Relaxed surfaces of La4Si3Cu3IH (P3m1)

Miller indices refer to the conventional cell with roughly a = 4.2 Å, c = 17.6 Å. A slab's termination, or an adsorbate's site, needn't be the most stable one. Unless it was free, the lattice is the bulk crystal's, which may come from another functional.

A (0001) slab (3 Cu, 1 H, 1 I, 4 La and 3 Si atoms, net moment 0.8 μB), relaxed in r2SCAN with the first 6 atoms held:
12
Lattice="4.1755 0 0 -2.0877 3.6161 0 0 0 31.1134" pbc="T T F"
La 0 0 12.502
Cu 2.088 1.205 14.629
Si 0 2.411 14.707
La 0 0 16.738
Si 2.088 1.205 18.964
Cu 0 2.411 18.996
H 2.088 1.205 7.326
La 0 0 8.31
Cu 0 2.411 10.279
Si 2.088 1.205 10.433
La 0 0 20.946
I 0 2.411 23.171

A (01-13) slab (12 Cu, 4 H, 4 I, 16 La and 12 Si atoms, net moment 1.5 μB), relaxed in r2SCAN with the first 16 atoms held:
48
Lattice="4.1755 0 0 -2.0877 20.7088 0 0 0 28.3023" pbc="T T F"
Si 2.088 0.691 12.426
Si 0 16.526 12.593
La 2.088 18.89 12.554
Cu 0 6.239 13.26
La 2.088 3.684 13.416
Cu 0 1.256 13.494
H 0 14.271 13.98
I 2.088 11.794 14.089
Si 2.088 6.842 14.303
La 0 9.113 14.322
Cu 0 17.652 14.731
La 2.088 15.281 14.774
Si 0 2.585 15.506
La 2.088 0.076 15.635
Si 2.088 18.42 15.673
Cu 2.088 8.133 16.34
H 0 12.473 7.895
La 2.088 11.844 8.853
Cu 0 13.893 8.85
La 0 17.104 9.375
Si 2.088 14.721 9.539
Si 2.088 19.307 9.562
La 0 1.657 10.358
Cu 0 20.069 10.385
Cu 2.088 4.115 10.559
I 0 9.792 10.685
H 2.088 12.349 11.047
Si 0 4.877 11.166
La 2.088 7.079 11.231
Cu 2.088 15.842 11.636
La 0 13.455 11.769
La 0 5.575 16.467
Cu 2.088 3.104 16.654
H 2.088 16.192 17.063
I 0 13.705 17.221
La 2.088 11.018 17.277
Si 0 8.687 17.412
La 0 17.257 17.809
Cu 2.088 19.635 17.779
Si 2.088 4.508 18.649
Si 0 20.412 18.606
La 0 1.908 18.816
Cu 0 5.071 19.367
Cu 0 10.072 19.393
La 2.088 7.597 19.451
Si 2.088 10.836 20.243
I 2.088 15.607 20.416
La 0 12.879 20.47

A (01-11) slab (9 Cu, 3 H, 3 I, 12 La and 9 Si atoms, net moment 1.4 μB), relaxed in r2SCAN with the first 15 atoms held:
36
Lattice="4.1755 0 0 -2.0877 18.0069 0 0 0 28.4422" pbc="T T F"
Si 0 1.037 12.341
La 0 12.491 12.454
Si 2.088 5.449 12.667
Cu 2.088 14.733 13.225
Cu 2.088 1.202 13.537
La 0 7.576 13.461
I 2.088 10.174 14.159
La 0 3.51 14.295
Si 0 15.133 14.373
H 0 12.539 14.905
Cu 2.088 5.964 15.022
La 2.088 17.368 15.145
Si 2.088 1.763 15.883
La 2.088 13.217 15.996
Si 0 6.175 16.209
Cu 2.088 4.373 8.275
H 0 12.981 8.516
Si 0 4.655 9.138
La 2.088 12.043 9.183
La 2.088 6.748 9.912
Cu 0 13.966 9.902
I 0 9.487 10.242
La 2.088 2.772 10.793
Si 2.088 14.504 10.838
H 2.088 11.735 11.409
Cu 0 5.193 11.498
La 0 16.65 11.684
Cu 0 15.498 16.741
La 2.088 8.293 16.872
Cu 0 1.859 17.08
La 2.088 4.155 17.815
I 0 10.817 17.822
Si 2.088 15.901 17.778
La 0 17.927 18.724
Si 0 2.399 19.371
Cu 2.088 2.505 20.297

A (10-12) slab (12 Cu, 4 H, 4 I, 16 La and 12 Si atoms, net moment 3.5 μB), relaxed in r2SCAN with the first 18 atoms held:
48
Lattice="4.1755 0 0 0 19.0651 0 0 0 28.7903" pbc="T T F"
Si 2.088 1.717 12.269
Si 0 11.55 12.392
La 0 18.265 12.54
La 2.088 9.055 12.672
I 0 6.18 12.796
Si 2.088 15.929 12.885
Cu 0 15.4 13.97
La 0 3.041 14.114
La 2.088 12.975 14.279
Cu 2.088 0.832 14.512
Cu 0 10.486 14.561
H 2.088 7.728 14.733
Si 0 0.345 15.615
Si 2.088 10.178 15.738
La 2.088 16.894 15.886
La 0 7.683 16.017
I 2.088 4.809 16.142
Si 0 14.558 16.23
Cu 2.088 3.256 8.001
H 2.088 11.182 8.349
Cu 0 13.189 8.292
Si 0 3.002 8.911
Si 2.088 12.644 8.989
La 2.088 0.455 9.077
I 2.088 7.738 9.346
La 0 10.364 9.553
Si 0 17.433 9.669
La 2.088 4.407 10.623
Cu 2.088 16.809 10.615
La 0 14.452 10.936
Cu 0 2.074 11.112
Cu 2.088 11.846 11.268
H 0 9.084 11.496
Cu 2.088 14.072 17.329
La 2.088 1.69 17.569
La 0 11.608 17.565
Cu 0 18.537 17.836
Cu 2.088 9.102 17.894
H 0 6.341 18.009
Si 2.088 17.905 18.982
La 2.088 6.439 19.074
Si 0 8.826 19.165
La 0 15.503 19.205
Si 2.088 13.134 19.562
I 0 3.614 19.784
Cu 0 12.62 20.407
La 0 0.352 20.522
La 2.088 10.373 20.756

A (01-12) slab (12 Cu, 4 H, 4 I, 16 La and 12 Si atoms, net moment 3.1 μB), relaxed in r2SCAN with the first 22 atoms held:
48
Lattice="4.1755 0 0 0 19.0651 0 0 0 29.786" pbc="T T F"
La 0 13.17 12.112
La 2.088 3.315 12.244
Cu 0 5.862 12.503
Cu 2.088 15.516 12.453
Si 0 16.122 13.507
Si 2.088 6.289 13.63
La 2.088 18.461 13.851
La 0 8.527 14.015
Si 0 1.894 14.13
I 2.088 11.21 14.218
H 0 13.672 14.512
Cu 2.088 2.279 15.274
La 2.088 14.541 15.458
La 0 4.687 15.59
Cu 2.088 7.234 15.848
Cu 0 16.888 15.799
Si 2.088 17.494 16.853
Si 0 7.661 16.976
La 0 0.768 17.196
La 2.088 9.899 17.361
Si 2.088 3.265 17.475
I 0 12.582 17.564
H 0 12.925 8.138
La 2.088 12.115 8.974
La 0 2.011 9.052
Cu 0 14.138 9.332
Cu 2.088 4.267 9.425
Si 0 4.863 10.238
Si 2.088 14.844 10.153
I 0 9.788 10.466
La 0 17.113 10.581
Si 2.088 0.525 10.71
La 2.088 7.038 10.669
H 2.088 12.225 11.215
Cu 0 0.921 11.91
H 2.088 15.043 17.862
Cu 0 3.624 18.623
La 0 15.946 18.756
La 2.088 6.164 19.057
Cu 2.088 18.291 19.113
Cu 0 8.71 19.231
Si 0 18.86 20.05
Si 2.088 9.362 20.231
La 2.088 1.994 20.588
La 0 11.328 20.745
Si 0 4.485 20.788
I 2.088 14.013 21.076
Cu 2.088 4.786 21.711

A (11-24) slab (18 Cu, 6 H, 6 I, 24 La and 18 Si atoms, net moment 3.7 μB), relaxed in r2SCAN with the first 28 atoms held:
72
Lattice="7.2321 0 0 0 19.517 0 0 0 26.8876" pbc="T T F"
H 4.821 7.996 11.403
La 0 17.843 11.445
La 3.616 13.121 11.52
La 0 8.398 11.594
Si 4.821 0.337 12.398
Cu 2.411 0.367 12.411
I 6.027 5.144 12.363
Cu 1.205 15.043 12.43
Cu 2.411 10.244 12.468
Si 4.821 10.389 12.536
Si 6.027 15.114 12.463
La 0 2.077 13.221
H 1.205 7.102 13.29
La 3.616 16.949 13.332
La 0 12.228 13.407
La 3.616 7.505 13.481
I 2.411 4.251 14.25
Cu 4.821 14.15 14.317
Si 1.205 18.961 14.284
Cu 6.027 18.99 14.298
Cu 6.027 9.35 14.354
Si 1.205 9.496 14.423
Si 2.411 14.22 14.35
La 3.616 1.184 15.108
H 4.821 6.209 15.177
La 0 16.056 15.219
La 3.616 11.334 15.294
La 0 6.612 15.368
La 0.146 10.232 8.078
I 6.019 7.205 8.353
Si 4.878 2.27 8.71
Si 4.968 11.737 8.662
Si 5.971 16.91 8.829
Cu 2.614 1.995 8.916
Cu 1.019 16.716 8.944
Cu 2.691 11.827 8.954
La 7.223 3.739 9.247
H 1.283 8.843 9.496
La 3.701 18.707 9.457
La 7.075 14.056 9.63
La 3.632 9.159 9.86
I 2.364 6.033 10.403
Cu 6.024 1.216 10.509
Si 1.151 1.335 10.597
Cu 4.798 15.942 10.577
Si 2.453 16.025 10.625
Cu 6.054 11.055 10.653
Si 1.176 11.345 10.697
La 3.627 3.027 11.335
Cu 2.434 17.995 16.146
Cu 2.437 8.431 16.191
Cu 1.221 13.253 16.217
Si 6.049 13.318 16.248
Si 4.834 18.109 16.184
I 6.081 3.356 16.318
Si 4.855 8.689 16.289
La 0.089 0.193 17
La 0.033 10.493 17.143
La 3.57 15.067 17.124
La 3.737 5.965 17.208
Si 1.158 7.639 18.024
Cu 4.726 12.34 17.973
Si 1.172 16.999 18.033
Cu 6.04 16.978 17.958
Cu 6.067 7.653 18.096
Si 2.374 12.312 18.184
I 2.62 2.088 18.357
La 3.612 18.379 18.823
La 3.544 9.556 18.866
La 7.205 14.226 18.854
H 2.182 7.051 19.055
H 4.819 7.176 19.056

A (02-23) slab (18 Cu, 6 H, 6 I, 24 La and 18 Si atoms, net moment 3 μB), relaxed in r2SCAN with the first 36 atoms held:
72
Lattice="4.1755 0 0 -2.0877 36.9104 0 0 0 29.1923" pbc="T T F"
Cu 0 5.583 12.024
La 2.088 26.025 12.044
Si 2.088 33.634 12.226
La 0 12.896 12.298
I 0 28.678 12.489
Cu 0 19.687 12.731
Cu 2.088 15.202 12.85
La 0 35.933 12.781
H 2.088 31.103 13.005
Si 2.088 5.907 13.186
Si 0 1.484 13.285
La 2.088 22.057 13.264
La 0 8.101 13.772
Cu 0 24.57 13.752
Si 0 15.71 13.954
La 0 31.883 14.026
I 2.088 10.754 14.217
Cu 2.088 1.764 14.46
La 2.088 18.009 14.509
Cu 2.088 34.189 14.578
H 0 13.179 14.733
Si 2.088 24.893 14.914
La 0 4.134 14.992
Si 0 20.471 15.013
Cu 2.088 6.646 15.48
La 0 27.087 15.5
Si 0 34.697 15.683
La 2.088 13.959 15.754
I 2.088 29.74 15.946
La 0 0.085 16.237
Cu 2.088 20.75 16.188
Cu 0 16.265 16.306
H 0 32.166 16.461
Si 0 6.97 16.642
Si 2.088 2.547 16.741
La 0 23.12 16.72
H 0 13.018 8.319
Cu 2.088 4.428 8.912
La 2.088 12.138 9.084
Cu 0 14.122 9.612
Si 0 4.779 9.745
La 0 21.081 10.02
H 0 31.892 10.053
La 2.088 6.949 10.312
I 0 9.703 10.384
Si 2.088 14.75 10.494
Cu 2.088 23.323 10.6
La 2.088 31.02 10.824
La 0 16.957 11.14
H 2.088 12.047 11.329
Cu 0 33.02 11.328
Si 0 23.891 11.4
Si 2.088 19.414 11.486
La 2.088 3.082 11.58
La 2.088 9.142 17.102
Cu 2.088 25.7 17.24
Si 2.088 16.767 17.272
La 2.088 33.001 17.419
I 0 11.739 17.802
Cu 0 2.754 17.928
La 0 18.906 18.012
Cu 0 35.323 18.004
Si 0 26.248 18.289
La 2.088 5.116 18.431
Si 2.088 21.365 18.42
La 2.088 28.169 18.974
Si 2.088 35.817 19.004
Cu 0 21.64 19.335
I 0 30.823 19.55
La 2.088 1.003 19.751
Si 0 3.527 20.154
Cu 2.088 3.727 21.066

A (11-22) slab (18 Cu, 6 H, 6 I, 24 La and 18 Si atoms, net moment 6.4 μB), relaxed in r2SCAN with the first 28 atoms held:
72
Lattice="7.2321 0 0 0 18.1276 0 0 0 28.8081" pbc="T T F"
Cu 2.411 2.318 12.426
Si 4.821 2.287 12.418
Cu 6.027 11.51 12.456
Si 1.205 11.666 12.493
La 0 4.16 12.862
La 3.616 13.646 12.962
I 2.411 6.5 13.416
Cu 1.205 15.715 13.452
Si 6.027 15.791 13.47
H 4.821 8.609 13.915
La 3.616 17.767 13.937
La 0 9.042 14.017
Si 1.205 1.806 14.45
Cu 6.027 1.837 14.457
Cu 2.411 11.029 14.488
Si 4.821 11.185 14.525
La 3.616 3.679 14.893
La 0 13.165 14.993
I 6.027 6.019 15.447
Cu 4.821 15.234 15.483
Si 2.411 15.31 15.501
H 1.205 8.128 15.946
La 3.616 8.561 16.049
La 0 17.287 15.969
Si 4.821 1.325 16.482
Cu 2.411 1.356 16.489
Cu 6.027 10.548 16.519
Si 1.205 10.705 16.556
H 1.338 10.764 7.944
La 3.737 10.57 8.254
Si 1.337 12.299 8.386
Cu 6.276 12.456 8.741
La 3.564 14.637 9.015
I 2.41 7.623 9.092
Si 5.856 16.616 9.386
Cu 0.93 16.615 9.609
H 4.974 9.466 9.823
La 3.619 0.634 9.914
La 0.08 9.908 10.156
Si 1.274 2.796 10.384
Cu 6.178 2.684 10.525
Cu 2.438 11.93 10.505
Si 4.794 12.198 10.52
La 3.578 4.538 10.713
La 0.006 14.14 10.992
I 6.027 6.937 11.317
Si 2.444 16.267 11.398
Cu 4.815 16.212 11.479
La 7.228 0.15 11.88
H 1.262 9.029 11.957
La 3.649 9.415 11.989
La 0.032 3.223 16.964
La 3.627 12.716 16.977
Cu 1.202 14.787 17.471
I 2.484 5.59 17.644
Si 6.065 14.786 17.56
La 0.078 8.157 17.887
La 3.608 16.792 18.028
H 4.952 8.353 18.209
Cu 2.658 10.212 18.317
Si 1.189 0.796 18.493
Cu 6.043 0.806 18.466
Si 4.956 9.923 18.581
La 3.685 2.666 18.948
La 7.19 12.235 18.971
Cu 4.559 14.293 19.321
Si 2.253 14.16 19.514
I 6.2 4.867 19.829
La 0.016 16.288 20.008
Cu 2.543 0.322 20.389
Si 4.876 0.315 20.535
La 7.208 1.88 20.991
